Relaxed surfaces of Cu2ZnSiTe3S (Cm)

Miller indices refer to the conventional cell with roughly a = 8.2 Å, b = 8.2 Å, c = 7.0 Å, beta = 125.2°. A slab's termination, or an adsorbate's site, needn't be the most stable one. Unless it was free, the lattice is the bulk crystal's, which may come from another functional.

A (001) slab (6 Cu, 3 S, 3 Si, 9 Te and 3 Zn atoms), relaxed in r2SCAN+rVV10 with the first 12 atoms held:
24
Lattice="5.7661 0 0 -0.065 5.7658 0 0 0 31.4579" pbc="T T F"
S 2.937 2.97 11.53
Te 5.639 5.703 11.673
Cu 4.202 1.647 12.863
Cu 1.599 4.22 12.863
Te 2.888 0.088 14.39
Te 0.056 2.889 14.39
Si 1.374 1.389 15.941
Zn 4.432 4.483 15.949
S 0.144 0.145 17.263
Te 2.846 2.878 17.405
Cu 4.572 1.396 18.595
Cu 1.344 4.588 18.595
Cu 4.369 1.314 8.31
Te 0.07 3.134 8.616
Te 2.636 5.441 8.604
Zn 1.527 1.52 10.16
Si 4.174 4.219 10.216
Te 3.034 0.075 20.12
Te 0.026 3.02 20.12
Zn 1.576 1.594 21.731
Si 4.275 4.328 21.682
S 2.904 3.232 22.954
Cu 4.313 1.671 23.252
Te 0.067 5.63 23.284

A (010) slab (6 Cu, 3 S, 3 Si, 9 Te and 3 Zn atoms), relaxed in r2SCAN+rVV10:
24
Lattice="6.9745 0 0 -2.3561 6.6647 0 0 0 26.4433" pbc="T T F"
Te 2.56 0.762 6.95
Cu 0.51 0.402 8.177
Te 1.482 4.072 8.896
Si 1.211 6.624 9.026
S 5.655 0.765 9.218
Zn -0.753 2.998 9.606
Cu 6.944 0.038 10.928
Te 2.38 0.759 11.121
Te 4.584 4.151 11.237
Cu 2.105 3.313 11.269
Te 6.012 0.82 13.222
Si -1.011 3.38 13.222
S 1.104 3.988 13.222
Zn 1.192 6.39 13.222
Cu 2.105 3.313 15.174
Te 4.584 4.151 15.206
Te 2.38 0.759 15.322
Cu 6.944 0.038 15.515
Zn -0.753 2.998 16.837
S 5.655 0.765 17.225
Si 1.211 6.624 17.417
Te 1.482 4.072 17.547
Cu 0.51 0.402 18.267
Te 2.56 0.762 19.494

A (001) slab (6 Cu, 3 S, 3 Si, 9 Te and 3 Zn atoms), relaxed in r2SCAN+rVV10 with the first 8 atoms held:
24
Lattice="5.7661 0 0 -0.065 5.7658 0 0 0 29.9308" pbc="T T F"
Te 5.681 2.913 12.863
Te 2.849 5.713 12.863
Zn 1.524 1.541 14.422
Si 4.167 4.214 14.413
S 2.937 2.97 15.736
Te 5.639 5.703 15.878
Cu 4.202 1.647 17.068
Cu 1.599 4.22 17.068
Te 5.701 2.728 7.104
Te 2.663 5.731 7.104
Zn 4.298 4.347 8.624
Si 1.277 1.292 8.65
S 0.034 0.034 9.984
Te 2.73 2.761 10.171
Cu 4.462 1.27 11.32
Cu 1.22 4.476 11.32
Te 2.923 0.062 18.624
Te 0.029 2.924 18.624
Si 1.595 1.613 20.177
Zn 4.336 4.385 20.347
S 0.231 0.233 21.189
Cu 4.516 1.643 21.896
Cu 1.592 4.534 21.896
Te 3.649 3.69 22.824

A (001) slab (6 Cu, 3 S, 3 Si, 9 Te and 3 Zn atoms), relaxed in r2SCAN+rVV10 with the first 8 atoms held:
24
Lattice="5.7661 0 0 -0.065 5.7658 0 0 0 29.9308" pbc="T T F"
Te 5.681 2.913 12.863
Te 2.849 5.713 12.863
Zn 1.524 1.541 14.422
Si 4.167 4.214 14.413
S 2.937 2.97 15.736
Te 5.639 5.703 15.878
Cu 4.202 1.647 17.068
Cu 1.599 4.22 17.068
Te 5.693 2.719 7.113
Te 2.655 5.724 7.113
Zn 4.296 4.345 8.623
Si 1.27 1.284 8.651
S 0.028 0.029 9.996
Te 2.724 2.755 10.175
Cu 4.458 1.275 11.312
Cu 1.224 4.472 11.312
Te 2.872 0.125 18.641
Te 0.093 2.873 18.641
Zn 4.282 4.33 20.206
Si 1.398 1.414 20.44
Cu 3.772 1.028 20.974
Cu 0.986 3.783 20.974
S 0.074 0.075 21.559
Te 3.108 3.143 22.211

A (221) slab (12 Cu, 6 S, 6 Si, 18 Te and 6 Zn atoms), relaxed in r2SCAN+rVV10 with the first 16 atoms held:
48
Lattice="5.7661 0 0 0.245 16.179 0 0 0 24.795" pbc="T T F"
Cu 4.702 15.276 11.216
Te 2.914 1.119 11.35
Si 4.232 3.276 11.381
S 3.002 5.091 11.432
Cu 4.267 6.969 11.435
Te 2.953 9.15 11.408
Te 2.976 13.387 11.427
Zn 4.562 11.223 11.536
Cu 1.664 5.153 13.259
Te 0.121 7.175 13.393
Si 1.439 9.331 13.424
Te 5.704 3.264 13.47
S 0.209 11.146 13.475
Cu 1.474 13.024 13.478
Te 5.926 15.206 13.451
Zn 1.524 1.099 13.579
Te 2.765 1.266 7.009
Te 2.686 5.512 7.122
S 3.056 9.353 7.066
Te 2.874 13.38 7.197
Cu 3.775 3.397 7.814
Cu 3.956 11.203 7.856
Zn 4.256 15.494 8.021
Si 3.635 7.62 8.081
Cu 1.922 9.19 9.047
Cu 1.483 0.905 9.194
Te 0.23 11.207 9.301
Si 1.536 13.401 9.305
Te 5.714 3.04 9.351
Te 5.766 7.378 9.371
S 0.349 15.238 9.434
Zn 1.577 5.048 9.468
Te 3.155 13.174 15.42
S 2.967 1.101 15.478
Te 2.917 5.032 15.503
Zn 4.37 7.264 15.528
Te 2.925 9.435 15.491
Cu 4.956 11.222 15.545
Si 4.363 15.409 15.471
Cu 4.388 2.895 15.654
Cu 1.18 1.134 16.785
Si 0.932 5.229 16.958
Cu 0.92 9.022 16.976
Zn 1.042 13.036 16.977
S 5.78 7.042 17.452
Te 5.737 15.389 17.57
Te 5.801 3.13 17.827
Te 5.662 11.032 17.993

A (11-1) slab (12 Cu, 6 S, 6 Si, 18 Te and 6 Zn atoms), relaxed in r2SCAN+rVV10 with the first 22 atoms held:
48
Lattice="7.0485 0 0 -2.3724 10.5417 0 0 0 29.6501" pbc="T T F"
Te 4.809 1.058 11.554
Te 0.098 6.329 11.554
Zn 0.257 1.471 12.26
Zn 2.595 6.742 12.26
S 3.687 4.712 12.931
S -1.024 9.983 12.931
Cu 5.835 5.223 13.436
Cu 1.124 10.493 13.436
Te 0.214 3.251 14.192
Te 2.552 8.522 14.192
Si 2.632 3.835 14.642
Si 4.97 9.105 14.642
Te 3.847 1.685 15.298
Te -0.863 6.956 15.298
Cu 6.138 2.312 16.276
Cu 1.427 7.583 16.276
Te 0.193 0.051 16.684
Te 2.531 5.321 16.684
Zn 2.689 0.463 17.39
Zn 5.027 5.734 17.39
S 6.119 3.705 18.061
S 1.409 8.975 18.061
S 1.201 5.561 7.733
S 5.958 0.148 7.92
Te 4.888 4.462 8.803
Cu 2.946 6.21 8.812
Te 0.158 9.38 8.781
Cu 0.873 0.713 8.912
Zn 5.802 2.132 8.97
Si 0.261 4.939 9.45
Si 2.431 9.929 9.575
Te 1.453 2.733 10.238
Te 3.832 7.936 10.307
Cu 3.897 3.429 10.98
Cu -0.841 8.682 11.034
Cu 1.258 4.072 18.531
Cu 3.505 9.644 18.64
Te 5.001 7.595 19.202
Te 2.674 2.142 19.432
Si 0.446 8.044 19.73
Si 5.161 2.799 19.835
Te 1.5 5.839 20.366
Te 6.079 0.623 20.671
Cu 1.504 0.445 20.894
Cu 3.958 6.085 20.882
Zn -0.755 6.444 21.722
Te 0.257 9.035 22.022
Te 5.02 4.15 22.068

A (111) slab (8 Cu, 4 S, 4 Si, 12 Te and 4 Zn atoms), relaxed in r2SCAN+rVV10 with the first 11 atoms held:
32
Lattice="5.7661 0 0 -2.7281 10.3276 0 0 0 26.5308" pbc="T T F"
S 3.067 9.564 11.197
Cu 1.294 1.077 11.571
Te -0.02 3.221 11.976
Zn 1.589 5.227 12.512
Te 0.003 7.37 12.833
Cu 1.729 9.263 13
Te 2.914 0.891 13.531
Si 4.232 2.999 13.989
S 3.002 4.768 14.398
Cu -1.499 6.608 14.772
Te 2.953 8.752 15.177
Te 5.561 0.486 7.143
S 0.093 4.28 7.78
Si 0.69 2.37 8.371
Te -0.161 8.135 8.63
Cu 1.007 5.926 8.913
Zn 1.626 9.918 9.268
Te 2.79 1.944 9.646
Cu 4.722 3.764 9.679
Te 3.033 5.677 10.335
Si -1.431 7.826 10.764
Zn 1.431 0.511 15.644
Te 0.014 2.708 16.01
Cu 1.99 4.472 16.462
Te 0.147 6.396 16.724
Si 1.34 8.61 17.137
S 2.973 0.161 17.45
Cu 3.851 2.232 17.518
Zn 3.787 6.032 18.234
Cu -1.371 9.583 18.501
Te 2.647 3.882 18.871
Te 2.596 8.192 19.303
